Relaxed structures from a DFT study of EtOH adsorbed on β-Si3N4(0001) with 6.0 NH2 and 6.0 NH per nm²

They can include metastable forms and reference structures, such as a clean host or a free molecule. Learned potentials proposed many of the starting structures, and made any amorphous part.

A slab (C2H51N69OSi45), relaxed in r2SCAN+rVV10 with the first 60 atoms held:
168
Lattice="13.1581 0 0 -6.5791 11.3953 0 0 0 30" pbc="T T F"
H 10.907 0.976 5
H 6.859 1.361 5
H 1.971 1.461 5
H 4.328 4.775 5
H 0.28 5.159 5
H 8.55 5.26 5
H -2.251 8.573 5
H 6.859 8.957 5
H 1.971 9.058 5
H 4.546 1.866 5.36
H -0.657 2.727 5.36
H 9.268 3.005 5.359
H -2.033 5.664 5.36
H 5.922 6.525 5.36
H 2.689 6.803 5.359
H 4.546 9.463 5.36
H -0.657 10.323 5.36
H -3.89 10.602 5.359
N 8.772 0 6.197
Si 10.487 0.212 6.197
Si 7.731 1.379 6.197
Si 1.52 2.207 6.197
N -0.203 2.392 6.197
N 4.609 2.426 6.197
N 8.752 2.779 6.197
N 2.193 3.798 6.197
Si 3.908 4.011 6.197
Si 1.152 5.177 6.197
Si 8.099 6.006 6.197
N -1.97 6.225 6.197
N 6.376 6.191 6.197
N 2.173 6.577 6.197
N -4.386 7.597 6.197
Si -2.672 7.809 6.197
Si 7.731 8.975 6.197
Si 1.52 9.804 6.197
N -0.203 9.989 6.197
N 4.609 10.023 6.197
N -4.406 10.375 6.197
N 4.386 0 7.649
N 10.985 1.02 7.649
N 1.97 1.372 7.649
N 6.782 1.406 7.649
Si 5.059 1.591 7.649
Si -1.152 2.42 7.649
Si 9.251 3.586 7.649
N -2.193 3.799 7.649
N 4.406 4.818 7.649
N 0.203 5.205 7.649
N 8.549 5.171 7.649
Si -1.52 5.389 7.649
Si 5.427 6.218 7.649
Si 2.672 7.384 7.649
N 4.386 7.597 7.649
N -2.173 8.617 7.649
N 1.97 8.969 7.649
N 6.782 9.003 7.649
Si 5.059 9.188 7.649
Si -1.152 10.017 7.649
Si -3.908 11.183 7.649
Si 10.495 0.2 9.103
Si 7.741 1.387 9.1
Si 1.507 2.21 9.097
N -0.22 2.389 9.098
N 4.616 2.414 9.099
N 8.76 2.792 9.096
N 2.191 3.799 9.117
Si 3.91 4.003 9.102
Si 1.159 5.189 9.101
Si 8.085 6.006 9.103
N -1.963 6.21 9.096
N 6.36 6.19 9.096
N 2.18 6.592 9.095
N -4.387 7.596 9.13
Si -2.666 7.795 9.101
Si 7.738 8.986 9.102
Si 1.508 9.804 9.102
N -0.218 9.988 9.095
N 4.618 10.01 9.096
N -4.398 10.388 9.094
N 2.196 11.394 9.13
N 1.962 1.379 10.546
N 10.988 1.002 10.561
N 6.799 1.404 10.556
Si 5.079 1.584 10.551
Si -1.159 2.405 10.563
Si 9.25 3.604 10.556
N 4.399 4.81 10.553
N 0.217 5.216 10.553
N 8.534 5.175 10.557
Si -1.5 5.386 10.559
Si 5.414 6.205 10.558
Si 2.667 7.398 10.559
N -2.171 8.599 10.555
N 1.952 8.973 10.557
N 6.794 9.015 10.556
Si 5.074 9.183 10.558
Si -1.164 10.001 10.554
Si -3.912 11.198 10.555
N -2.189 3.797 10.655
N 4.386 7.597 10.652
N -2.191 11.393 10.653
N 4.593 2.476 11.925
N 8.749 2.729 11.938
N 6.418 6.203 11.942
N -2.009 6.255 11.939
N 2.165 6.53 11.941
N -0.158 10.01 11.939
N 4.562 10.05 11.941
N -4.406 10.319 11.935
Si 10.474 0.226 12.024
Si 7.731 1.363 12.014
Si 1.543 2.221 12.003
N -0.154 2.402 11.951
Si 3.901 4.037 12.026
Si 1.142 5.161 12.021
Si 8.115 6.004 12.022
Si -2.684 7.822 12.018
Si 7.721 8.957 12.019
Si 1.537 9.799 12.022
N 2.201 3.8 12.131
N 8.77 7.595 12.183
N 2.188 11.39 12.186
H 9.506 2.681 12.621
H -0.473 3.105 12.621
H -2.402 5.623 12.634
H 2.913 6.489 12.632
H 6.07 6.864 12.635
H 4.146 9.414 12.621
H -3.659 10.274 12.626
H -0.531 10.641 12.642
H 4.681 1.93 12.769
N 10.9 1.136 13.429
N 0.165 5.053 13.431
N 8.684 5.18 13.431
N -2.245 8.726 13.431
N 6.723 8.891 13.428
N 2.095 8.974 13.432
N 6.748 1.345 13.456
N 1.919 1.411 13.505
N 4.301 4.889 13.461
H 1.437 0.519 13.568
H 2.902 1.199 13.634
H 11.869 1.389 13.561
H 8.387 4.226 13.572
H -0.482 5.801 13.627
H 1.791 8.023 13.581
H -1.257 8.872 13.583
H 6.046 9.628 13.564
H 6.371 2.24 13.74
H 5.262 5.116 13.665
H 7.239 0.935 14.24
H 10.468 0.834 14.29
H 3.767 4.626 14.282
H 0.673 4.743 14.256
H 8.629 5.717 14.285
H -2.691 8.389 14.275
H 7.211 8.669 14.284
H 2.075 9.513 14.285
H 1.904 2.813 14.723
O 2.008 3.544 15.379
H -0.143 1.94 15.852
H -0.526 3.603 16.308
C 0.056 2.723 16.588
C 1.539 3.047 16.624
H 2.111 2.156 16.919
H 1.743 3.824 17.365
H -0.291 2.371 17.563

A slab (C2H51N69OSi45), relaxed in r2SCAN+rVV10 with the first 60 atoms held:
168
Lattice="13.1581 0 0 -6.5791 11.3953 0 0 0 30" pbc="T T F"
H 10.907 0.976 5
H 6.859 1.361 5
H 1.971 1.461 5
H 4.328 4.775 5
H 0.28 5.159 5
H 8.55 5.26 5
H -2.251 8.573 5
H 6.859 8.957 5
H 1.971 9.058 5
H 4.546 1.866 5.36
H -0.657 2.727 5.36
H 9.268 3.005 5.359
H -2.033 5.664 5.36
H 5.922 6.525 5.36
H 2.689 6.803 5.359
H 4.546 9.463 5.36
H -0.657 10.323 5.36
H -3.89 10.602 5.359
N 8.772 0 6.197
Si 10.487 0.212 6.197
Si 7.731 1.379 6.197
Si 1.52 2.207 6.197
N -0.203 2.392 6.197
N 4.609 2.426 6.197
N 8.752 2.779 6.197
N 2.193 3.798 6.197
Si 3.908 4.011 6.197
Si 1.152 5.177 6.197
Si 8.099 6.006 6.197
N -1.97 6.225 6.197
N 6.376 6.191 6.197
N 2.173 6.577 6.197
N -4.386 7.597 6.197
Si -2.672 7.809 6.197
Si 7.731 8.975 6.197
Si 1.52 9.804 6.197
N -0.203 9.989 6.197
N 4.609 10.023 6.197
N -4.406 10.375 6.197
N 4.386 0 7.649
N 10.985 1.02 7.649
N 1.97 1.372 7.649
N 6.782 1.406 7.649
Si 5.059 1.591 7.649
Si -1.152 2.42 7.649
Si 9.251 3.586 7.649
N -2.193 3.799 7.649
N 4.406 4.818 7.649
N 0.203 5.205 7.649
N 8.549 5.171 7.649
Si -1.52 5.389 7.649
Si 5.427 6.218 7.649
Si 2.672 7.384 7.649
N 4.386 7.597 7.649
N -2.173 8.617 7.649
N 1.97 8.969 7.649
N 6.782 9.003 7.649
Si 5.059 9.188 7.649
Si -1.152 10.017 7.649
Si -3.908 11.183 7.649
N 8.77 -0.001 9.128
Si 10.491 0.2 9.102
Si 7.737 1.389 9.102
Si 1.508 2.208 9.104
N -0.219 2.394 9.097
N 4.616 2.412 9.095
N 8.757 2.792 9.094
N 2.193 3.8 9.132
Si 3.915 3.998 9.103
Si 1.158 5.189 9.102
Si 8.085 6.007 9.101
N -1.963 6.21 9.096
N 6.361 6.189 9.094
N 2.181 6.59 9.094
N -4.385 7.597 9.13
Si -2.664 7.797 9.102
Si 7.74 8.988 9.102
Si 1.505 9.804 9.101
N -0.22 9.987 9.095
N 4.619 10.012 9.094
N -4.398 10.39 9.095
Si 2.677 7.404 10.55
N 10.983 1.004 10.555
N 1.956 1.381 10.559
N 6.793 1.419 10.555
Si 5.073 1.585 10.558
Si -1.168 2.406 10.554
Si 9.24 3.601 10.556
N 10.96 3.797 10.649
N 4.415 4.798 10.558
N 0.212 5.222 10.561
N 8.529 5.176 10.557
Si -1.51 5.382 10.556
Si 5.418 6.206 10.556
N 4.393 7.599 10.642
N -2.164 8.594 10.559
N 1.954 8.972 10.554
N 6.8 9.017 10.556
Si 5.081 9.187 10.555
Si -1.162 10.003 10.558
Si -3.912 11.2 10.557
N -2.193 11.392 10.649
N -0.158 2.413 11.928
N 4.559 2.447 11.941
N 8.746 2.726 11.938
N -2.025 6.24 11.945
N 6.419 6.219 11.942
N 2.202 6.519 11.928
N -0.155 10.012 11.939
N 4.571 10.052 11.935
N -4.402 10.322 11.939
Si 10.481 0.225 12.023
Si 7.722 1.359 12.018
Si 1.534 2.206 12.028
Si 3.899 4.021 12.021
Si 1.162 5.165 12.006
Si 8.113 6.008 12.019
Si -2.682 7.822 12.022
Si 7.725 8.962 12.022
Si 1.542 9.806 12.017
N 8.773 -0.001 12.176
N 2.192 3.799 12.178
N -4.386 7.596 12.184
H 4.142 1.819 12.628
H 9.509 2.672 12.613
H -2.482 5.61 12.607
H 2.967 6.462 12.6
H 6.082 6.901 12.621
H 4.167 9.42 12.626
H -3.651 10.288 12.627
H -0.493 10.691 12.62
H -0.576 2.904 12.71
N 10.883 1.113 13.44
N 6.723 1.284 13.426
N 2.075 1.384 13.446
N 4.333 4.921 13.432
N 8.68 5.173 13.425
H -0.528 5.948 13.388
N -2.236 8.716 13.43
N 6.725 8.891 13.429
N 2.109 8.972 13.42
H 1.754 0.43 13.543
N 0.2 5.241 13.468
H 1.814 8.015 13.547
H 6.05 2.024 13.568
H 8.357 4.225 13.557
H 5.313 5.131 13.563
H -1.259 8.934 13.563
H 6.071 9.647 13.572
H 11.827 1.347 13.712
H 10.323 0.892 14.25
H 0.808 5.494 14.243
H 7.208 1.052 14.28
H 1.87 1.904 14.292
H 3.917 4.569 14.284
H 8.621 5.706 14.282
H -2.673 8.411 14.287
H 7.224 8.675 14.281
H 2.056 9.498 14.281
H -0.351 3.86 14.491
H 10.533 3.465 14.843
O -0.594 3.13 15.112
C -1.871 3.453 15.642
H -1.668 5.604 15.684
H 11.025 2.643 16.329
C -1.882 4.784 16.373
H -2.862 4.969 16.821
H -1.132 4.796 17.166

A slab (C2H51N69OSi45), relaxed in r2SCAN+rVV10 with the first 60 atoms held:
168
Lattice="13.1581 0 0 -6.5791 11.3953 0 0 0 30" pbc="T T F"
H 10.907 0.976 5
H 6.859 1.361 5
H 1.971 1.461 5
H 4.328 4.775 5
H 0.28 5.159 5
H 8.55 5.26 5
H -2.251 8.573 5
H 6.859 8.957 5
H 1.971 9.058 5
H 4.546 1.866 5.36
H -0.657 2.727 5.36
H 9.268 3.005 5.359
H -2.033 5.664 5.36
H 5.922 6.525 5.36
H 2.689 6.803 5.359
H 4.546 9.463 5.36
H -0.657 10.323 5.36
H -3.89 10.602 5.359
N 8.772 0 6.197
Si 10.487 0.212 6.197
Si 7.731 1.379 6.197
Si 1.52 2.207 6.197
N -0.203 2.392 6.197
N 4.609 2.426 6.197
N 8.752 2.779 6.197
N 2.193 3.798 6.197
Si 3.908 4.011 6.197
Si 1.152 5.177 6.197
Si 8.099 6.006 6.197
N -1.97 6.225 6.197
N 6.376 6.191 6.197
N 2.173 6.577 6.197
N -4.386 7.597 6.197
Si -2.672 7.809 6.197
Si 7.731 8.975 6.197
Si 1.52 9.804 6.197
N -0.203 9.989 6.197
N 4.609 10.023 6.197
N -4.406 10.375 6.197
N 4.386 0 7.649
N 10.985 1.02 7.649
N 1.97 1.372 7.649
N 6.782 1.406 7.649
Si 5.059 1.591 7.649
Si -1.152 2.42 7.649
Si 9.251 3.586 7.649
N -2.193 3.799 7.649
N 4.406 4.818 7.649
N 0.203 5.205 7.649
N 8.549 5.171 7.649
Si -1.52 5.389 7.649
Si 5.427 6.218 7.649
Si 2.672 7.384 7.649
N 4.386 7.597 7.649
N -2.173 8.617 7.649
N 1.97 8.969 7.649
N 6.782 9.003 7.649
Si 5.059 9.188 7.649
Si -1.152 10.017 7.649
Si -3.908 11.183 7.649
N 8.77 -0.001 9.129
Si 10.491 0.2 9.102
Si 7.736 1.389 9.102
Si 1.508 2.208 9.104
N -0.218 2.394 9.095
N 4.616 2.412 9.096
N 8.757 2.792 9.094
N 2.193 3.801 9.132
Si 3.915 3.999 9.103
Si 1.158 5.189 9.103
Si 8.085 6.007 9.101
N -1.963 6.21 9.095
N 6.361 6.19 9.095
N 2.18 6.591 9.095
N -4.385 7.597 9.131
Si -2.664 7.797 9.102
Si 7.739 8.988 9.102
Si 1.505 9.804 9.101
N -0.219 9.986 9.095
N 4.619 10.012 9.095
N -4.398 10.389 9.095
N 10.982 1.005 10.554
N 1.959 1.38 10.557
N 6.793 1.419 10.556
Si 5.073 1.585 10.558
Si -1.167 2.407 10.552
Si 9.241 3.601 10.555
N 10.96 3.796 10.647
N 4.415 4.799 10.558
N 0.212 5.223 10.563
N 8.529 5.175 10.557
Si -1.51 5.382 10.556
Si 5.417 6.206 10.556
Si 2.676 7.403 10.552
N 4.393 7.6 10.644
N -2.162 8.592 10.56
N 1.955 8.973 10.555
N 6.799 9.017 10.557
Si 5.081 9.188 10.556
Si -1.161 10.002 10.558
Si -3.911 11.199 10.556
N -2.192 11.392 10.648
N -0.155 2.411 11.922
N 4.559 2.447 11.942
N 8.747 2.728 11.938
N -2.028 6.236 11.946
N 6.419 6.219 11.942
N 2.2 6.519 11.932
N -0.153 10.015 11.939
N 4.572 10.055 11.937
N -4.398 10.318 11.936
Si 10.482 0.23 12.022
Si 7.722 1.361 12.019
Si 1.537 2.204 12.028
Si 3.898 4.021 12.02
Si 1.16 5.164 12.009
Si 8.112 6.007 12.019
Si -2.682 7.82 12.022
Si 7.726 8.961 12.021
Si 1.543 9.808 12.017
N 8.774 0.002 12.179
N 2.192 3.798 12.175
N 8.772 7.594 12.184
H 4.137 1.82 12.628
H 9.507 2.68 12.616
H -2.496 5.606 12.6
H 2.968 6.458 12.6
H 6.081 6.899 12.622
H 4.165 9.425 12.627
H -3.645 10.281 12.623
H -0.491 10.695 12.619
H -0.581 2.883 12.711
N 10.891 1.124 13.439
N 6.723 1.286 13.426
N 2.079 1.379 13.443
N 4.33 4.921 13.433
N 8.68 5.171 13.425
H -0.563 5.903 13.379
N -2.234 8.718 13.427
N 6.726 8.892 13.429
N 2.111 8.975 13.421
H 1.77 0.418 13.515
N 0.201 5.237 13.477
H 1.82 8.017 13.542
H 6.045 2.021 13.567
H 8.359 4.222 13.557
H 5.31 5.129 13.565
H -1.257 8.936 13.555
H 6.071 9.649 13.568
H 11.846 1.318 13.706
H 10.337 0.882 14.248
H 0.802 5.554 14.234
H 7.206 1.054 14.282
H 1.817 1.881 14.285
H 3.914 4.562 14.282
H 8.613 5.705 14.281
H -2.665 8.408 14.286
H 7.227 8.682 14.281
H 2.051 9.499 14.282
H -0.145 3.779 14.462
O -0.26 2.993 15.054
H 10.857 3.307 15.242
C -1.398 3.237 15.865
H 11.537 1.15 16.342
H -1.292 4.194 16.398
C 11.626 2.107 16.86
H -0.652 2.058 17.503
H 10.744 2.245 17.489
